Relaxed point defects in Ba3AgPb3 (C2/m)

Each is one defect in a periodic cell, named by the atoms that it adds and removes. Nearby atoms may have rearranged, and its site needn't be the most stable one. Unless it was free, the lattice is the bulk crystal's, which may come from another functional.

One Ba vacancy (Ag8Ba23Pb24), relaxed in r2SCAN:
55
Lattice="0 10.4491 0 12.5456 0 -0.0524 6.1722 20.8982 -16.05" pbc="T T T"
Pb 13.507 20.898 -14.862
Pb 13.359 26.123 -14.86
Ba 16.993 26.123 -14.865
Pb 7.131 23.561 -14.828
Pb 7.131 28.685 -14.828
Ba 17.175 20.898 -14.712
Ba 10.716 23.435 -14.712
Ba 10.716 28.81 -14.712
Ba 14.187 18.239 -12.351
Ba 14.187 23.557 -12.351
Pb 5.324 18.215 -12.314
Pb 11.693 20.898 -12.332
Pb 5.324 23.581 -12.314
Ba 7.888 26.123 -12.324
Pb 11.552 26.123 -12.319
Ba 10.695 13.006 -9.913
Ba 10.695 18.342 -9.913
Ba 4.59 20.898 -9.924
Ag 13.378 20.898 -9.911
Ag 6.946 13.101 -9.797
Ba 4.473 15.674 -9.785
Ag 13.219 15.674 -9.819
Ag 6.946 18.246 -9.797
Pb 8.003 20.898 -8.886
Pb 14.215 13.054 -8.723
Pb 7.984 15.674 -8.69
Pb 14.215 18.293 -8.723
Pb 10.804 15.674 -7.463
Pb 10.642 10.449 -7.352
Pb 4.493 13.035 -7.386
Pb 4.493 18.312 -7.386
Ba 14.232 10.449 -6.3
Ba 7.963 13.055 -6.268
Ag 11.766 13.059 -6.342
Ag 5.49 15.674 -6.263
Ba 14.279 15.674 -6.286
Ba 7.963 18.292 -6.268
Ag 11.766 18.288 -6.342
Ag 5.39 10.449 -6.209
Pb 7.158 5.225 -3.755
Ba 10.848 5.225 -3.81
Pb 13.427 7.846 -3.818
Pb 7.144 10.449 -3.772
Ba 10.838 10.449 -3.757
Pb 13.427 13.052 -3.818
Ba 4.567 7.832 -3.736
Ba 4.567 13.066 -3.736
Ba 7.958 2.606 -1.301
Pb 11.575 2.617 -1.275
Ba 1.676 5.225 -1.301
Ba 7.958 7.843 -1.301
Pb 11.575 7.832 -1.275
Ba 1.685 10.449 -1.274
Pb 5.278 5.225 -1.223
Pb 5.323 10.449 -1.215

One Ag vacancy (Ag7Ba24Pb24), relaxed in r2SCAN:
55
Lattice="0 10.4491 0 12.5456 0 -0.0524 6.1722 20.8982 -16.05" pbc="T T T"
Pb 13.418 26.123 -14.853
Pb 13.419 20.898 -14.846
Ba 17.041 20.898 -14.818
Pb 7.149 23.527 -14.837
Ba 10.779 23.515 -14.782
Ba 17.043 26.123 -14.811
Pb 7.149 28.719 -14.837
Ba 10.779 28.73 -14.782
Ba 14.159 18.299 -12.358
Ba 7.895 20.898 -12.407
Ba 14.159 23.498 -12.358
Pb 5.296 18.296 -12.305
Pb 11.571 20.898 -12.322
Pb 5.296 23.5 -12.305
Ba 7.887 26.123 -12.32
Pb 11.56 26.123 -12.339
Ag 7.016 13.07 -9.851
Ag 13.227 15.674 -9.877
Ag 7.016 18.277 -9.851
Ag 13.319 20.898 -9.879
Ba 10.773 13.051 -9.829
Ba 4.479 15.674 -9.844
Ba 10.773 18.297 -9.829
Ba 4.555 20.898 -9.733
Pb 8.152 20.898 -8.906
Pb 14.24 13.078 -8.754
Pb 14.24 18.269 -8.754
Pb 7.928 15.674 -8.671
Pb 10.704 15.674 -7.382
Pb 10.718 10.449 -7.318
Pb 4.401 13.11 -7.33
Pb 4.401 18.238 -7.33
Ba 14.207 10.449 -6.293
Ba 7.847 12.962 -6.296
Ag 11.701 13.073 -6.257
Ba 14.23 15.674 -6.296
Ag 11.701 18.274 -6.257
Ba 7.847 18.386 -6.296
Ag 5.394 15.674 -6.236
Pb 7.144 5.225 -3.804
Ba 10.818 5.225 -3.783
Pb 13.426 7.839 -3.797
Pb 13.426 13.059 -3.797
Ba 4.571 7.847 -3.728
Pb 7.168 10.449 -3.658
Ba 10.815 10.449 -3.733
Ba 4.571 13.052 -3.728
Ba 7.965 2.622 -1.304
Pb 11.591 2.619 -1.265
Ba 1.692 5.225 -1.294
Ba 7.965 7.827 -1.304
Pb 11.591 7.83 -1.265
Ba 1.685 10.449 -1.283
Pb 5.312 5.225 -1.25
Pb 5.312 10.449 -1.209

One interstitial H atom (Ag6Ba18HPb18), relaxed in r2SCAN with the lattice free:
43
Lattice="-0.1253 -7.831 -15.9274 -6.4328 -15.6621 -15.91 0.2507 31.3242 31.8547" pbc="T T T"
Ba -4.722 -15.645 -22.083
Pb -5.706 -13.158 -19.638
Ba -4.682 -10.426 -17.397
Pb -5.449 -13.026 -14.733
Pb -5.449 -7.826 -14.733
Ba -1.813 -7.827 -14.631
Ba -4.709 -10.426 -12.221
Ba -4.692 -5.205 -12.193
Pb -0.978 -5.204 -12.206
Ag -5.603 -7.804 -9.693
Ba -1.821 -2.595 -9.741
Ag -5.634 -2.595 -9.65
Pb -4.626 -5.179 -8.56
Pb -1.769 -5.214 -7.33
Pb -1.769 0.025 -7.33
Ag -0.708 -2.595 -6.276
Ba -4.533 -2.595 -6.009
H -3.103 -2.595 -3.722
Ba -1.871 -0.227 -3.705
Pb -5.581 0.138 -3.71
Ba -4.623 2.619 -1.266
Pb -1.016 2.591 -1.208
Pb -5.28 5.236 1.275
Ba -1.658 5.236 1.251
Ba -4.567 7.847 3.735
Pb -0.852 7.845 3.721
Ag -5.478 10.446 6.234
Ba -1.705 10.457 6.183
Pb -4.485 13.067 7.322
Pb -4.501 7.821 7.367
Pb -1.64 13.067 8.609
Ag -0.739 10.455 9.732
Ag -0.739 15.68 9.732
Ba -4.471 10.456 9.771
Pb -5.247 13.067 12.242
Ba -1.621 13.067 12.227
Ba -1.745 18.531 12.222
Ba -4.497 15.685 14.661
Pb -0.891 15.713 14.719
Pb -0.771 20.898 14.786
Ba -1.563 18.3 17.224
Pb -0.736 20.898 19.677
Ba -1.58 23.509 22.11

One Pb vacancy (Ag8Ba24Pb23), relaxed in r2SCAN:
55
Lattice="0 10.4491 0 12.5456 0 -0.0524 6.1722 20.8982 -16.05" pbc="T T T"
Pb 13.396 26.123 -14.854
Pb 13.37 20.898 -14.846
Ba 17.021 20.898 -14.821
Pb 7.126 23.489 -14.798
Ba 10.737 23.511 -14.786
Ba 17.033 26.123 -14.806
Ba 10.737 28.734 -14.786
Pb 7.126 28.756 -14.798
Ba 14.097 18.299 -12.363
Ba 14.097 23.497 -12.363
Pb 5.235 18.323 -12.303
Pb 11.482 20.898 -12.305
Pb 5.235 23.474 -12.303
Ba 7.83 26.123 -12.291
Pb 11.538 26.123 -12.323
Ba 7.809 20.898 -12.17
Ag 13.258 15.674 -9.854
Ba 10.767 13.089 -9.816
Ba 4.288 15.674 -9.809
Ba 10.767 18.258 -9.816
Ba 4.277 20.898 -9.802
Ag 13.142 20.898 -9.796
Ag 6.648 13.273 -9.732
Ag 6.648 18.075 -9.732
Pb 14.189 13.049 -8.708
Pb 7.967 15.674 -8.652
Pb 14.189 18.299 -8.708
Pb 10.65 10.449 -7.471
Pb 4.528 13.051 -7.381
Pb 10.757 15.674 -7.359
Pb 4.528 18.296 -7.381
Ba 7.962 12.929 -6.359
Ba 7.962 18.419 -6.359
Ba 14.183 10.449 -6.275
Ag 11.733 13.009 -6.312
Ag 5.466 15.674 -6.259
Ba 14.25 15.674 -6.3
Ag 11.733 18.338 -6.312
Ag 5.255 10.449 -6.103
Pb 7.177 5.225 -3.818
Ba 10.825 5.225 -3.788
Ba 4.558 7.808 -3.751
Pb 13.412 7.827 -3.786
Pb 7.131 10.449 -3.761
Ba 10.821 10.449 -3.84
Ba 4.558 13.09 -3.751
Pb 13.412 13.071 -3.786
Ba 7.938 2.612 -1.315
Pb 11.566 2.61 -1.259
Ba 1.663 5.225 -1.261
Pb 5.309 5.225 -1.263
Ba 7.938 7.837 -1.315
Pb 11.566 7.84 -1.259
Ba 1.66 10.449 -1.283
Pb 5.278 10.449 -1.247
